Relaxed structures from a DFT study of these cases:
- the reaction N-H* + Mo(cht)(CO)3 → N-Mo(CO)3(cht·H)* (Mo(cht)(CO)3 = tricarbonyl(cycloheptatriene)molybdenum) on amorphous Si3N4 with 4.3 NH2 and 4.3 NH per nm²
- the reaction Mo(cht)(CO)3 → Mo(cht)(CO)2* + CO (Mo(cht)(CO)3 = tricarbonyl(cycloheptatriene)molybdenum) on amorphous Si3N4 with 4.3 NH2 and 4.3 NH per nm²
- tricarbonyl(cycloheptatriene)molybdenum adsorbed on amorphous Si3N4 with 4.3 NH2 and 4.3 NH per nm²

They can include metastable forms and reference structures, such as a clean host or a free molecule. Learned potentials proposed many of the starting structures, and made any amorphous part.

A slab (C9H36MoN46O2Si31), relaxed in r2SCAN+rVV10 with the first 39 atoms held:
125
Lattice="10.7284 0 0 0.5929 10.8538 0 0 0 30" pbc="T T F"
H 2.188 4.547 6
H 5.754 2.33 6.18
H 10.494 4.26 6.169
H 3.997 7.335 6.398
H 6.981 8.052 6.418
H 3.483 2.948 6.589
H 6.258 10.457 6.727
H 5.228 4.858 6.786
Si 1.007 4.578 6.898
H 1.956 8.568 7.009
H 10.335 1.802 7.178
N 3.734 6.919 7.282
Si 5.192 1.868 7.478
N 3.711 2.662 7.536
N 8.811 6.255 7.483
H 2.967 10.382 7.474
N 5.474 0.144 7.553
H 8.732 0.884 7.606
H 11.187 8.916 7.608
N 0.959 6.191 7.706
Si 7.428 7.49 7.714
N 8.138 0.096 7.828
Si 4.791 5.75 7.882
Si 2.231 7.385 7.867
N 10.335 8.554 8.019
N 1.193 3.546 8.276
Si 10.277 6.88 8.401
N 3.258 10.443 8.433
Si 10.619 2.415 8.501
N 6.178 6.616 8.522
Si 6.696 0.455 8.708
N 6.376 2.136 8.84
Si 2.89 3.427 8.774
Si 9.291 9.658 8.783
Si 8.696 4.95 8.914
N 7.897 8.588 8.904
N 9.094 3.269 8.985
N 3.942 4.813 9.137
N 2.371 7.853 9.543
Si 2.246 0.792 9.613
N 0.526 1.14 9.571
Si 3.474 9.261 9.637
Si 7.492 3.033 9.847
N 9.797 5.957 9.788
N 7.276 4.751 9.897
N 3.072 2.254 9.986
N 4.977 8.648 9.987
Si 6.626 8.938 10.008
Si 6.412 6.206 10.22
N 7.103 10.538 10.339
N 9.649 10.503 10.314
Si 3.929 5.079 10.822
N 3.373 10.556 10.817
Si 10.509 0.279 10.914
Si 2.004 7.066 11.097
N 5.001 6.276 11.223
N 6.93 7.656 11.158
N 2.315 5.342 11.289
N 7.773 2.468 11.469
Si 10.044 5.761 11.457
Si 8.424 10.299 11.504
Si 3.642 2.44 11.608
N 4.641 3.771 11.592
Si 4.803 7.95 11.626
N 0.402 7.071 11.688
N 0.931 9.71 11.691
N 10.518 4.13 11.869
N 3.085 8.011 12.125
N 4.706 1.244 12.221
N 10.447 1.366 12.284
Si 9.408 2.789 12.299
N 8.964 8.827 12.346
Si 4.313 10.705 12.281
Si 1.455 4.272 12.397
Si 10.629 8.537 12.403
Si 6.417 1.742 12.527
H 5.094 3.986 12.478
N 8.745 6.056 12.526
N 2.211 2.695 12.557
Si 7.878 7.502 12.591
N 5.208 9.293 12.697
Si 2.153 9.335 12.836
N 7.237 0.274 12.861
H 6.166 9.591 12.867
Si 1.242 1.424 13.231
H 8.513 5.308 13.171
N 2.884 10.827 13.338
H 7.615 0.079 13.782
N 6.175 2.824 13.822
N 8.963 3.201 13.923
N 1.501 5.122 13.911
N 0.937 8.544 13.89
N 6.934 7.408 14.004
H 2.423 5.483 14.129
H 1.183 7.565 14.07
H 6.915 3.415 14.169
H 6.226 8.087 14.236
H 9.789 3.491 14.435
H 8.568 2.433 14.459
H 5.458 2.622 14.5
H 1.159 4.609 14.715
N 0.796 1.96 14.81
H 7.41 7.086 14.837
H 0.095 1.392 15.275
H 3.484 8.375 15.303
H 1.594 2.04 15.429
O 8.437 0.281 15.582
C 9.874 10.329 15.771
H 3.255 10.612 15.939
Mo 0.522 9.052 16.082
C 9.766 7.785 16.154
C 2.896 8.529 16.208
H 2.538 6.461 16.29
O 8.898 7.034 16.353
C 2.696 9.906 16.539
C 2.34 7.408 16.777
H 1.153 0.679 17.5
C 1.78 10.448 17.463
C 1.69 7.368 18.135
C 0.578 8.396 18.241
C 0.797 9.785 18.239
H 1.256 6.378 18.283
H 10.792 10.424 18.718
H 10.416 8.069 18.767
H 2.434 7.512 18.93

A slab (H28N46Si31), relaxed in r2SCAN+rVV10 with the first 39 atoms held:
105
Lattice="10.7284 0 0 0.5929 10.8538 0 0 0 30" pbc="T T F"
H 2.188 4.547 6
H 5.754 2.33 6.18
H 10.494 4.26 6.169
H 3.997 7.335 6.398
H 6.981 8.052 6.418
H 3.483 2.948 6.589
H 6.258 10.457 6.727
H 5.228 4.858 6.786
Si 1.007 4.578 6.898
H 1.956 8.568 7.009
H 10.335 1.802 7.178
N 3.734 6.919 7.282
Si 5.192 1.868 7.478
N 3.711 2.662 7.536
N 8.811 6.255 7.483
H 2.967 10.382 7.474
N 5.474 0.144 7.553
H 8.732 0.884 7.606
H 11.187 8.916 7.608
N 0.959 6.191 7.706
Si 7.428 7.49 7.714
N 8.138 0.096 7.828
Si 4.791 5.75 7.882
Si 2.231 7.385 7.867
N 10.335 8.554 8.019
N 1.193 3.546 8.276
Si 10.277 6.88 8.401
N 3.258 10.443 8.433
Si 10.619 2.415 8.501
N 6.178 6.616 8.522
Si 6.696 0.455 8.708
N 6.376 2.136 8.84
Si 2.89 3.427 8.774
Si 9.291 9.658 8.783
Si 8.696 4.95 8.914
N 7.897 8.588 8.904
N 9.094 3.269 8.985
N 3.942 4.813 9.137
N 2.371 7.853 9.543
Si 2.262 0.796 9.616
N 0.541 1.135 9.557
Si 3.484 9.262 9.63
Si 7.498 3.028 9.839
N 9.795 5.969 9.783
N 7.276 4.741 9.897
N 3.08 2.261 9.997
N 4.979 8.627 9.998
Si 6.637 8.919 10.039
Si 6.422 6.199 10.214
N 7.104 10.531 10.345
N 9.65 10.518 10.316
Si 3.923 5.09 10.826
N 3.424 10.561 10.811
Si 10.533 0.265 10.9
Si 1.965 7.062 11.102
N 7.03 7.591 11.1
N 5.012 6.282 11.248
N 2.298 5.337 11.283
Si 10.029 5.747 11.438
N 7.794 2.456 11.458
Si 8.429 10.336 11.509
Si 3.653 2.448 11.624
N 4.639 3.788 11.6
Si 4.703 7.944 11.613
N 0.965 9.675 11.613
N 10.509 4.113 11.788
N 11.108 7.047 11.755
N 3.036 7.985 12.143
N 4.739 1.269 12.251
N 10.499 1.357 12.264
Si 9.446 2.757 12.272
Si 4.374 10.705 12.27
Si 1.427 4.235 12.366
Si 10.637 8.569 12.422
N 8.96 8.858 12.372
Si 6.457 1.771 12.545
H 5.113 4.003 12.474
N 8.738 6.033 12.524
Si 7.915 7.513 12.542
N 2.217 2.701 12.576
N 5.259 9.277 12.588
Si 2.141 9.356 12.842
N 7.389 0.383 12.897
H 8.502 5.301 13.181
Si 1.279 1.388 13.266
N 2.94 10.816 13.327
H 5.773 9.124 13.448
H 7.902 10.685 13.737
N 6.229 2.893 13.822
N 9.087 3.184 13.923
N 0.861 8.789 13.872
N 1.301 4.843 13.996
N 7.023 7.63 14.031
H 0.956 5.795 14.054
H 7.064 3.314 14.212
H 6.365 6.884 14.223
H 9.845 3.749 14.296
H 8.985 2.377 14.529
H 5.518 2.683 14.506
H 2.162 4.786 14.526
H 0.964 8.124 14.624
H 7.612 7.75 14.846
N 0.856 1.658 14.907
H 0.751 2.616 15.21
H 1.437 1.147 15.555

A slab (C9H36MoN46O2Si31), relaxed in r2SCAN+rVV10 with the first 39 atoms held:
125
Lattice="10.7284 0 0 0.5929 10.8538 0 0 0 30" pbc="T T F"
H 2.188 4.547 6
H 5.754 2.33 6.18
H 10.494 4.26 6.169
H 3.997 7.335 6.398
H 6.981 8.052 6.418
H 3.483 2.948 6.589
H 6.258 10.457 6.727
H 5.228 4.858 6.786
Si 1.007 4.578 6.898
H 1.956 8.568 7.009
H 10.335 1.802 7.178
N 3.734 6.919 7.282
Si 5.192 1.868 7.478
N 3.711 2.662 7.536
N 8.811 6.255 7.483
H 2.967 10.382 7.474
N 5.474 0.144 7.553
H 8.732 0.884 7.606
H 11.187 8.916 7.608
N 0.959 6.191 7.706
Si 7.428 7.49 7.714
N 8.138 0.096 7.828
Si 4.791 5.75 7.882
Si 2.231 7.385 7.867
N 10.335 8.554 8.019
N 1.193 3.546 8.276
Si 10.277 6.88 8.401
N 3.258 10.443 8.433
Si 10.619 2.415 8.501
N 6.178 6.616 8.522
Si 6.696 0.455 8.708
N 6.376 2.136 8.84
Si 2.89 3.427 8.774
Si 9.291 9.658 8.783
Si 8.696 4.95 8.914
N 7.897 8.588 8.904
N 9.094 3.269 8.985
N 3.942 4.813 9.137
N 2.371 7.853 9.543
Si 2.248 0.793 9.614
N 0.528 1.137 9.567
Si 3.478 9.26 9.636
Si 7.493 3.032 9.847
N 9.789 5.976 9.786
N 7.28 4.751 9.902
N 3.065 2.259 9.997
N 4.982 8.647 9.986
Si 6.629 8.936 10.011
Si 6.411 6.205 10.219
N 7.107 10.536 10.342
N 9.652 10.501 10.314
Si 3.927 5.075 10.826
N 3.38 10.555 10.816
Si 10.514 0.275 10.909
Si 2.014 7.054 11.101
N 4.999 6.275 11.219
N 6.936 7.65 11.159
N 2.309 5.329 11.286
Si 10.041 5.75 11.442
N 7.779 2.461 11.464
Si 8.431 10.293 11.505
Si 3.643 2.446 11.621
N 4.648 3.773 11.596
Si 4.806 7.947 11.625
N 0.421 7.036 11.737
N 0.934 9.7 11.681
N 10.514 4.113 11.795
N 3.091 8.015 12.115
N 4.715 1.248 12.223
N 10.459 1.364 12.279
Si 9.419 2.788 12.277
N 8.979 8.817 12.345
Si 4.329 10.707 12.275
Si 1.437 4.262 12.399
Si 10.644 8.527 12.41
Si 6.429 1.74 12.529
H 5.087 4.001 12.484
N 8.764 6.051 12.539
N 2.219 2.707 12.593
Si 7.887 7.495 12.592
N 5.216 9.291 12.693
Si 2.171 9.347 12.817
N 7.247 0.269 12.863
H 6.174 9.582 12.875
H 8.487 5.281 13.14
Si 1.246 1.415 13.242
N 2.902 10.832 13.329
H 7.627 0.075 13.784
N 6.202 2.816 13.827
N 9.005 3.224 13.902
N 0.971 8.556 13.887
N 1.426 4.961 13.985
N 6.943 7.404 14.002
H 1.292 7.603 14.064
H 6.933 3.426 14.161
H 0.662 5.589 14.204
H 6.211 8.058 14.226
H 9.833 3.547 14.393
H 8.613 2.475 14.466
H 5.466 2.65 14.494
H 1.48 4.264 14.718
N 0.787 1.865 14.841
H 7.41 7.077 14.838
H 10.71 1.374 15.213
H 3.492 8.329 15.256
H 1.544 1.754 15.504
O 8.48 0.232 15.588
C 9.903 10.269 15.794
H 3.291 10.537 15.994
H 2.533 6.385 16.146
C 9.793 7.712 16.128
Mo 0.546 8.981 16.087
C 2.915 8.448 16.173
O 8.931 6.947 16.306
C 2.728 9.811 16.567
C 2.357 7.305 16.693
C 1.819 10.321 17.515
H 1.195 0.55 17.596
C 1.722 7.212 18.057
H 1.286 6.219 18.172
C 0.617 8.241 18.22
C 0.836 9.629 18.268
H 10.458 7.896 18.74
H 2.478 7.322 18.846
H 10.836 10.25 18.776

A slab (C10H36MoN46O3Si31), relaxed in r2SCAN+rVV10 with the first 39 atoms held:
127
Lattice="10.7284 0 0 0.5929 10.8538 0 0 0 30" pbc="T T F"
H 2.188 4.547 6
H 5.754 2.33 6.18
H 10.494 4.26 6.169
H 3.997 7.335 6.398
H 6.981 8.052 6.418
H 3.483 2.948 6.589
H 6.258 10.457 6.727
H 5.228 4.858 6.786
Si 1.007 4.578 6.898
H 1.956 8.568 7.009
H 10.335 1.802 7.178
N 3.734 6.919 7.282
Si 5.192 1.868 7.478
N 3.711 2.662 7.536
N 8.811 6.255 7.483
H 2.967 10.382 7.474
N 5.474 0.144 7.553
H 8.732 0.884 7.606
H 11.187 8.916 7.608
N 0.959 6.191 7.706
Si 7.428 7.49 7.714
N 8.138 0.096 7.828
Si 4.791 5.75 7.882
Si 2.231 7.385 7.867
N 10.335 8.554 8.019
N 1.193 3.546 8.276
Si 10.277 6.88 8.401
N 3.258 10.443 8.433
Si 10.619 2.415 8.501
N 6.178 6.616 8.522
Si 6.696 0.455 8.708
N 6.376 2.136 8.84
Si 2.89 3.427 8.774
Si 9.291 9.658 8.783
Si 8.696 4.95 8.914
N 7.897 8.588 8.904
N 9.094 3.269 8.985
N 3.942 4.813 9.137
N 2.371 7.853 9.543
Si 2.262 0.792 9.616
N 0.539 1.132 9.551
Si 3.495 9.254 9.621
Si 7.497 3.033 9.837
N 9.798 5.975 9.79
N 7.275 4.744 9.886
N 3.059 2.267 10.012
N 4.988 8.621 9.992
Si 6.644 8.919 10.04
Si 6.43 6.203 10.219
N 7.099 10.534 10.339
N 9.64 10.522 10.312
Si 3.916 5.089 10.828
N 3.436 10.549 10.799
Si 10.515 0.279 10.883
Si 1.968 7.053 11.105
N 7.028 7.6 11.116
N 5.015 6.274 11.24
N 2.292 5.331 11.302
Si 10.021 5.759 11.45
N 7.792 2.484 11.458
Si 8.418 10.346 11.512
Si 3.635 2.452 11.643
N 4.616 3.792 11.616
Si 4.735 7.935 11.61
N 0.96 9.698 11.612
N 10.501 4.126 11.813
N 0.386 7.059 11.784
N 3.053 7.98 12.125
N 4.742 1.28 12.236
Si 4.404 10.71 12.244
N 10.48 1.365 12.25
Si 9.429 2.775 12.279
Si 1.414 4.239 12.408
Si 10.642 8.591 12.424
N 8.97 8.874 12.375
Si 6.454 1.791 12.537
H 5.097 4.005 12.487
N 8.704 6.028 12.508
N 2.203 2.693 12.625
Si 7.917 7.528 12.576
N 5.269 9.279 12.582
Si 2.189 9.366 12.773
N 7.365 0.399 12.873
Si 1.258 1.347 13.225
H 8.585 5.353 13.253
N 2.958 10.825 13.272
H 5.759 9.108 13.453
N 6.205 2.911 13.81
H 7.907 10.756 13.753
N 9.074 3.18 13.932
N 0.941 8.785 13.892
N 1.26 4.8 14.038
N 7.072 7.653 14.065
H 7.006 3.388 14.199
H 0.777 5.671 14.211
H 9.827 3.702 14.37
H 1.144 7.923 14.387
H 8.763 2.429 14.539
H 5.499 2.688 14.495
H 6.671 6.827 14.484
H 2.068 4.73 14.641
H 7.47 8.255 14.778
N 0.764 1.335 14.906
H 10.822 2.045 15.172
H 4.867 10.369 15.363
H 1.578 1.451 15.511
O 8.137 10.193 15.557
C 9.319 10.244 15.554
H 3.101 8.837 15.762
Mo 11.188 10.14 15.887
C 4.141 10.688 16.103
H 4.541 1.665 16.221
C 3.123 9.709 16.412
C 3.701 1.088 16.598
C 10.574 8.471 16.618
O 10.158 7.449 16.997
H 2.775 2.853 17.437
C 10.055 0.192 17.506
C 2.806 1.768 17.506
C 2.418 9.635 17.587
H 1.921 8.705 17.826
C 2.016 1.173 18.412
O 9.639 0.698 18.468
C 2.672 10.562 18.746
H 1.323 1.779 18.984
H 3.676 10.329 19.132
H 1.964 10.341 19.544
